Relaxed crystal structures

K2Sn2O3 (R-3m), relaxed in PBE:
{"group": "R-3m", "cell": {"a": 6.138, "c": 14.455}, "sites": [["K", "3a", 0, 0, 0], ["K", "3b", 0, 0, 0.5], ["Sn", "6c", 0, 0, 0.2406], ["O", "9d", 0.5, 0, 0.5]]}

Na4SnO4 (P-1), relaxed in PBE:
{"group": "P-1", "cell": {"a": 5.757, "b": 5.768, "c": 9.961, "alpha": 73.58, "beta": 76.37, "gamma": 61.29}, "sites": [["Na", "2i", 0.5754, 0.8322, 0.1383], ["Na", "2i", 0.8937, 0.2606, 0.0655], ["Na", "2i", 0.9001, 1.0453, 0.3679], ["Na", "2i", 0.6956, 0.6227, 0.4404], ["Sn", "2i", 0.2451, 0.4425, 0.2452], ["O", "2i", 0.3044, 0.2872, 0.0793], ["O", "2i", 0.5483, 0.4619, 0.2973], ["O", "2i", 0.1334, 0.2326, 0.4206], ["O", "2i", 0.955, 0.8162, 0.1963]]}

Na2SnTeO6 (R3), relaxed in PBE:
{"group": "R3", "cell": {"a": 5.416, "c": 16.175}, "sites": [["Na", "3a", 0, 0, 0.358], ["Na", "3a", 0, 0, 0.633], ["Sn", "3a", 0, 0, 0.1555], ["Te", "3a", 0, 0, 0.8345], ["O", "9b", 0.341, 0.0576, 0.2334], ["O", "9b", 0.6953, 0.9693, 0.7597]]}

BaSnTeO6 (P312), relaxed in PBE:
{"group": "P312", "cell": {"a": 5.42, "c": 5.809}, "sites": [["Ba", "1a", 0, 0, 0], ["Sn", "1d", "1/3", "2/3", 0.5], ["Te", "1f", "2/3", "1/3", 0.5], ["O", "6l", 0.3921, 0.0181, 0.305]]}

NaSnO(AsO4) (C2/c), relaxed in PBE:
{"group": "C2/c", "cell": {"a": 7.014, "b": 9.117, "c": 7.331, "beta": 114.41}, "sites": [["Na", "4e", 0, 0.1698, 0.25], ["Sn", "4b", 0.5, 0, 0.5], ["As", "4e", 0, 0.18, 0.75], ["O", "4e", 0.5, 0.0819, 0.75], ["O", "8f", 0.1798, 0.0645, 0.9185], ["O", "8f", 0.3922, 0.2138, 0.3768]]}
